Relaxed point defects in ZrSc2Sb3IrPt2 (Imm2)

Each is one defect in a periodic cell, named by the atoms that it adds and removes. Nearby atoms may have rearranged, and its site needn't be the most stable one. Unless it was free, the lattice is the bulk crystal's, which may come from another functional.

Zr in place of one Sc atom (Ir12Pt24Sb36Sc23Zr13, charge +1), relaxed in r2SCAN:
108
Lattice="0 0 -12.6968 -13.4375 0 0 0 13.4737 0" pbc="T T T"
Sb -11.182 2.237 -12.67
Sb -2.256 2.237 -12.67
Sb -6.719 2.252 -12.671
Sc 0.001 8.967 -12.693
Sb -11.195 11.217 -12.669
Sb -6.719 11.217 -12.67
Sb -2.242 11.217 -12.669
Zr -13.436 13.472 -12.688
Zr -8.953 13.471 -12.691
Zr -4.481 13.471 -12.691
Ir -11.198 -0.001 -11.147
Ir -2.234 -0.001 -11.147
Pt -11.223 4.514 -11.114
Pt -6.719 4.512 -11.098
Pt -2.213 4.514 -11.115
Pt -11.198 8.961 -11.094
Pt -6.718 8.96 -11.096
Pt -2.238 8.96 -11.094
Ir -6.716 13.471 -11.149
Sb -8.956 13.469 -9.563
Sb -4.479 13.469 -9.563
Sb 0.001 13.468 -9.561
Sc -11.196 2.215 -9.522
Sc -6.718 2.221 -9.527
Sc -2.24 2.215 -9.523
Sb -8.964 4.48 -9.502
Sb -4.474 4.48 -9.502
Sb 0 4.48 -9.475
Zr -11.197 6.74 -9.512
Zr -6.717 6.736 -9.517
Zr -2.238 6.74 -9.512
Sb -8.957 8.992 -9.495
Sb -4.481 8.992 -9.495
Sb 0 8.993 -9.493
Sc -11.197 11.248 -9.521
Sc -6.718 11.248 -9.523
Sc -2.24 11.248 -9.521
Ir -13.435 6.735 -7.972
Ir -8.96 6.734 -7.976
Ir -4.472 6.734 -7.976
Pt -8.96 2.224 -7.926
Pt -4.476 2.224 -7.926
Pt 0 2.223 -7.923
Pt -8.959 11.248 -7.92
Pt -4.478 11.248 -7.92
Pt 0 11.248 -7.918
Sc -8.956 4.511 -6.353
Sc -4.48 4.511 -6.353
Sc 0.001 4.51 -6.351
Sb -11.196 6.734 -6.387
Sb -6.718 6.734 -6.391
Sb -2.239 6.733 -6.387
Sc -8.958 8.96 -6.351
Sc -4.478 8.96 -6.351
Zr -13.436 -0.001 -6.339
Zr -8.957 0 -6.342
Zr -4.477 0 -6.343
Sb -11.197 2.252 -6.323
Sb -6.719 2.253 -6.325
Sb -2.241 2.252 -6.323
Sc 0.001 8.962 -6.348
Sb -11.198 11.216 -6.319
Sb -6.719 11.216 -6.322
Sb -2.24 11.216 -6.318
Ir -11.196 0.001 -4.794
Ir -2.236 0.001 -4.794
Ir -6.716 13.472 -4.8
Pt -11.195 4.512 -4.746
Pt -6.719 4.511 -4.749
Pt -2.242 4.511 -4.746
Pt -11.198 8.955 -4.742
Pt -6.718 8.959 -4.748
Pt -2.239 8.955 -4.742
Sb 0.001 0.002 -3.21
Sc -11.191 2.219 -3.181
Sc -6.718 2.22 -3.18
Sc -2.245 2.219 -3.181
Sb -0.001 4.48 -3.177
Zr -11.192 6.734 -3.166
Zr -6.717 6.736 -3.173
Zr -2.242 6.734 -3.166
Sc -11.197 11.249 -3.176
Sc -6.718 11.249 -3.178
Sc -2.239 11.248 -3.176
Sb -8.956 13.47 -3.216
Sb -4.48 13.47 -3.216
Sb -8.955 4.478 -3.149
Sb -4.483 4.478 -3.149
Sb -8.957 8.993 -3.148
Sb -4.481 8.993 -3.148
Sb 0 8.981 -3.139
Pt -8.957 2.224 -1.574
Pt -4.48 2.224 -1.574
Pt 0 2.253 -1.557
Ir -13.435 6.691 -1.588
Ir -8.958 6.735 -1.627
Ir -4.474 6.735 -1.627
Pt -8.958 11.249 -1.572
Pt -4.479 11.249 -1.572
Pt 0 11.248 -1.567
Sc -8.95 4.512 -0.006
Sc -4.485 4.512 -0.006
Zr 0.001 4.512 -0.005
Sb -6.717 6.737 -0.042
Sb -11.175 6.754 -0.04
Sb -2.26 6.754 -0.04
Sc -8.951 8.967 -0.002
Sc -4.484 8.967 -0.002

Sc in place of one Zr atom (Ir12Pt24Sb36Sc25Zr11, charge -1), relaxed in r2SCAN:
108
Lattice="0 0 -12.6968 -13.4375 0 0 0 13.4737 0" pbc="T T T"
Zr -8.957 0.002 -12.687
Zr -4.478 0.001 -12.687
Sc 0 0.001 -12.691
Sb -11.22 2.235 -12.67
Sb -2.22 2.235 -12.67
Sb -6.72 2.251 -12.669
Sb -11.219 11.239 -12.669
Sb -6.72 11.223 -12.669
Sb -2.22 11.239 -12.67
Ir -11.153 0.001 -11.119
Ir -6.717 0.001 -11.135
Ir -2.283 0.001 -11.118
Pt -11.198 4.513 -11.096
Pt -6.72 4.513 -11.094
Pt -2.241 4.513 -11.096
Pt -11.198 8.963 -11.096
Pt -6.719 8.963 -11.094
Pt -2.24 8.963 -11.096
Sb -8.951 -0.001 -9.553
Sb -4.487 -0.001 -9.552
Sb 0 -0.001 -9.592
Sc -11.198 2.217 -9.528
Sc -6.719 2.225 -9.524
Sc -2.24 2.216 -9.528
Sb -8.961 4.48 -9.495
Sb -4.479 4.48 -9.495
Sb -0.001 4.478 -9.497
Zr -11.197 6.738 -9.519
Zr -6.718 6.738 -9.516
Zr -2.238 6.738 -9.52
Sb -8.961 8.994 -9.495
Sb -4.479 8.994 -9.496
Sb -0.001 8.995 -9.497
Sc -11.198 11.259 -9.527
Sc -6.719 11.251 -9.523
Sc -2.24 11.259 -9.527
Ir -13.436 6.737 -7.973
Ir -8.956 6.738 -7.972
Ir -4.478 6.738 -7.972
Pt -8.955 2.227 -7.915
Pt -4.484 2.228 -7.915
Pt 0 2.224 -7.92
Pt -8.955 11.248 -7.914
Pt -4.483 11.248 -7.915
Pt -0.001 11.251 -7.92
Sc 0 4.512 -6.352
Sb -11.198 6.736 -6.39
Sb -6.719 6.736 -6.388
Sb -2.24 6.736 -6.391
Sc -4.479 8.962 -6.35
Sc 0 8.962 -6.353
Zr -13.436 0.002 -6.344
Zr -8.959 0.002 -6.337
Zr -4.476 0.002 -6.337
Sb -11.2 2.255 -6.321
Sb -6.72 2.256 -6.316
Sb -2.24 2.255 -6.321
Sc -8.958 4.514 -6.349
Sc -4.48 4.515 -6.349
Sc -8.958 8.961 -6.35
Sb -11.2 11.219 -6.321
Sb -6.72 11.219 -6.315
Sb -2.24 11.219 -6.321
Ir -11.195 0.001 -4.8
Ir -6.717 0.001 -4.794
Ir -2.238 0.001 -4.801
Pt -11.197 4.516 -4.749
Pt -6.72 4.515 -4.744
Pt -2.242 4.516 -4.749
Pt -11.197 8.959 -4.75
Pt -6.719 8.961 -4.744
Pt -2.242 8.96 -4.75
Sb -8.961 -0.001 -3.212
Sb -4.476 -0.001 -3.212
Sb 0 0 -3.195
Sc -11.203 2.223 -3.174
Sc -6.719 2.223 -3.173
Sc -2.235 2.223 -3.174
Sb -0.001 4.486 -3.153
Zr -11.196 6.738 -3.167
Zr -6.717 6.738 -3.164
Zr -2.239 6.739 -3.167
Sb -0.001 8.988 -3.153
Sc -11.203 11.252 -3.173
Sc -6.719 11.252 -3.172
Sc -2.235 11.252 -3.173
Sb -8.961 4.481 -3.145
Sb -4.478 4.481 -3.145
Sb -8.961 8.993 -3.145
Sb -4.479 8.993 -3.146
Pt -8.961 2.228 -1.572
Pt -4.478 2.228 -1.572
Pt -0.001 2.247 -1.593
Ir -13.435 6.738 -1.628
Ir -8.956 6.737 -1.623
Ir -4.477 6.738 -1.623
Pt -8.961 11.248 -1.572
Pt -4.478 11.248 -1.572
Pt 0 11.228 -1.593
Sc -8.964 4.507 -0.001
Sc -4.474 4.507 -0.001
Sc 0 4.505 -0.006
Sb -11.2 6.736 -0.04
Sb -6.719 6.736 -0.038
Sb -2.237 6.736 -0.04
Sc -8.964 8.969 -0.002
Sc -4.474 8.969 -0.002
Sc 0 8.97 -0.006

Ir in place of one Pt atom (Ir13Pt23Sb36Sc24Zr12, charge -1), relaxed in r2SCAN:
108
Lattice="0 0 -12.6968 -13.4375 0 0 0 13.4737 0" pbc="T T T"
Zr -8.96 0 -12.69
Zr -4.476 0 -12.69
Sb -11.2 2.256 -12.666
Sb -6.72 2.255 -12.668
Sb -2.24 2.256 -12.666
Sc -0.001 4.512 -12.692
Sb -11.2 11.218 -12.671
Sb -6.72 11.219 -12.667
Sb -2.241 11.218 -12.671
Zr 0.001 13.472 -12.689
Ir -11.197 13.466 -11.153
Ir -2.238 13.466 -11.154
Ir -6.717 0 -11.146
Pt -11.203 4.52 -11.097
Pt -6.72 4.514 -11.094
Pt -2.238 4.52 -11.097
Pt -11.2 8.962 -11.098
Pt -6.72 8.962 -11.093
Pt -2.24 8.963 -11.098
Sb -8.963 0.002 -9.561
Sb -4.476 0.002 -9.561
Sb -0.001 0.034 -9.544
Sc -11.216 2.226 -9.511
Sc -6.719 2.224 -9.522
Sc -2.223 2.225 -9.511
Sb -0.002 4.447 -9.471
Sb -8.963 4.478 -9.494
Sb -4.478 4.478 -9.494
Zr -11.202 6.736 -9.516
Zr -6.717 6.738 -9.514
Zr -2.234 6.736 -9.516
Sb -8.964 8.991 -9.495
Sb -4.477 8.991 -9.495
Sb -0.001 8.992 -9.498
Sc -11.206 11.258 -9.526
Sc -6.72 11.253 -9.522
Sc -2.233 11.258 -9.526
Ir -13.436 6.741 -7.979
Ir -8.955 6.737 -7.97
Ir -4.479 6.737 -7.97
Pt -8.955 2.226 -7.914
Pt -4.484 2.226 -7.914
Ir -0.001 2.213 -7.913
Pt -8.961 11.249 -7.921
Pt -4.479 11.249 -7.921
Pt -0.001 11.246 -7.933
Zr -13.436 0.013 -6.358
Sc -0.001 4.491 -6.358
Sb -11.202 6.731 -6.388
Sb -6.719 6.732 -6.387
Sb -2.236 6.731 -6.388
Sc -8.962 8.961 -6.352
Sc -4.477 8.961 -6.352
Sc 0 8.961 -6.355
Zr -8.962 0.004 -6.339
Zr -4.474 0.004 -6.34
Sb -11.23 2.256 -6.344
Sb -6.72 2.253 -6.32
Sb -2.21 2.256 -6.344
Sc -8.965 4.506 -6.348
Sc -4.475 4.505 -6.348
Sb -11.206 11.222 -6.321
Sb -6.721 11.222 -6.321
Sb -2.235 11.222 -6.321
Ir -11.184 0.003 -4.792
Ir -6.717 0.001 -4.793
Ir -2.25 0.003 -4.792
Pt -11.193 4.51 -4.741
Pt -6.72 4.511 -4.744
Pt -2.248 4.51 -4.741
Pt -11.199 8.962 -4.746
Pt -6.72 8.961 -4.748
Pt -2.24 8.962 -4.746
Sb -8.958 -0.001 -3.213
Sb -4.479 -0.001 -3.214
Sc -11.198 2.222 -3.182
Sc -6.72 2.223 -3.175
Sc -2.241 2.222 -3.182
Zr -11.197 6.737 -3.168
Zr -6.718 6.737 -3.168
Zr -2.238 6.737 -3.169
Sc -11.198 11.254 -3.177
Sc -6.72 11.251 -3.177
Sc -2.241 11.255 -3.177
Sb 0 13.472 -3.219
Sb -8.96 4.48 -3.145
Sb -4.481 4.48 -3.145
Sb -0.002 4.48 -3.148
Sb -8.96 8.992 -3.148
Sb -4.48 8.992 -3.148
Sb -0.001 8.992 -3.149
Pt -8.958 2.225 -1.57
Pt -4.482 2.225 -1.571
Pt -0.001 2.225 -1.572
Ir -13.436 6.739 -1.625
Ir -8.955 6.738 -1.623
Ir -4.478 6.738 -1.624
Pt -8.958 11.248 -1.572
Pt -4.482 11.248 -1.572
Pt -0.001 11.246 -1.574
Sc -8.961 4.513 0
Sc -4.479 4.513 0
Sb -11.199 6.736 -0.04
Sb -6.719 6.736 -0.039
Sb -2.239 6.736 -0.04
Sc -8.959 8.961 -0.001
Sc -4.479 8.961 -0.002
Sc -0.001 8.961 -0.002

One Sc vacancy (Ir12Pt24Sb36Sc23Zr12, charge -3), relaxed in r2SCAN:
107
Lattice="0 0 -12.6968 -13.4375 0 0 0 13.4737 0" pbc="T T T"
Zr -8.979 0.015 -12.688
Zr -4.465 0.015 -12.688
Zr -0.003 0.009 -12.689
Sb -11.278 2.327 -12.672
Sb -6.724 2.259 -12.67
Sb -2.169 2.327 -12.672
Sc -8.984 4.511 -12.693
Sc -4.463 4.511 -12.693
Sb -11.212 11.219 -12.672
Sb -6.725 11.221 -12.671
Sb -2.237 11.219 -12.672
Ir -11.191 -0.001 -11.146
Ir -6.72 0.005 -11.14
Ir -2.25 0 -11.146
Pt -6.724 4.512 -11.087
Pt -11.2 8.958 -11.103
Pt -6.725 8.962 -11.098
Pt -2.248 8.959 -11.103
Pt -11.103 4.502 -11.022
Pt -2.346 4.503 -11.02
Sb -8.965 0.005 -9.564
Sb -4.48 0.005 -9.565
Sb -0.004 0.005 -9.568
Sb -0.005 4.482 -9.588
Sc -11.208 2.238 -9.534
Sc -6.723 2.225 -9.524
Sc -2.237 2.237 -9.533
Sb -8.946 4.482 -9.475
Sb -4.503 4.482 -9.475
Zr -11.205 6.732 -9.522
Zr -6.723 6.742 -9.516
Zr -2.24 6.732 -9.522
Sb -8.969 8.987 -9.499
Sb -4.48 8.987 -9.5
Sb -0.006 8.987 -9.504
Sc -11.204 11.25 -9.535
Sc -6.723 11.252 -9.533
Sc -2.242 11.25 -9.536
Ir -8.947 6.741 -7.959
Ir -4.496 6.741 -7.959
Ir -0.003 6.739 -7.969
Pt -8.955 2.224 -7.909
Pt -4.492 2.223 -7.909
Pt -0.004 2.231 -7.92
Pt -8.96 11.251 -7.926
Pt -4.488 11.252 -7.926
Pt -0.005 11.251 -7.928
Zr -0.002 0.006 -6.352
Sc -0.004 4.519 -6.353
Sb -11.205 6.738 -6.392
Sb -6.722 6.737 -6.38
Sb -2.242 6.738 -6.392
Sc -8.961 8.96 -6.354
Sc -4.485 8.961 -6.354
Sc -0.004 8.956 -6.363
Zr -8.96 0 -6.341
Zr -4.483 0 -6.34
Sb -11.207 2.261 -6.321
Sb -6.724 2.257 -6.311
Sb -2.241 2.261 -6.32
Sc -8.969 4.517 -6.342
Sc -4.477 4.516 -6.342
Sb -11.203 11.221 -6.333
Sb -6.724 11.22 -6.32
Sb -2.245 11.221 -6.332
Ir -6.72 0 -4.793
Pt -11.213 4.514 -4.75
Pt -11.197 8.978 -4.766
Pt -2.25 8.978 -4.765
Ir -11.195 13.467 -4.813
Ir -2.246 13.467 -4.813
Pt -6.724 4.515 -4.742
Pt -2.234 4.515 -4.75
Pt -6.724 8.966 -4.743
Sb -8.968 0.004 -3.211
Sb -4.478 0.005 -3.211
Sc -11.216 2.236 -3.171
Sc -6.722 2.232 -3.168
Sc -2.228 2.236 -3.171
Zr -11.211 6.742 -3.167
Zr -6.721 6.74 -3.152
Zr -2.234 6.741 -3.167
Sb -0.005 9.026 -3.178
Sc -11.2 11.252 -3.18
Sc -6.722 11.25 -3.171
Sc -2.245 11.253 -3.18
Sb -0.003 13.459 -3.236
Sb -8.972 4.486 -3.143
Sb -4.475 4.485 -3.143
Sb -8.97 8.985 -3.145
Sb -4.478 8.986 -3.145
Sb -0.005 4.481 -3.032
Ir -0.003 6.863 -1.714
Pt -0.004 2.121 -1.646
Pt -8.97 2.222 -1.57
Pt -4.476 2.223 -1.569
Ir -8.955 6.74 -1.618
Ir -4.488 6.74 -1.617
Pt -8.966 11.25 -1.574
Pt -4.481 11.25 -1.573
Pt -0.005 11.256 -1.587
Sb -11.289 6.646 -0.034
Sb -2.159 6.647 -0.034
Sb -6.724 6.727 -0.036
Sc -8.987 8.934 -0.006
Sc -4.46 8.934 -0.006
Sc -0.004 8.943 -0.017
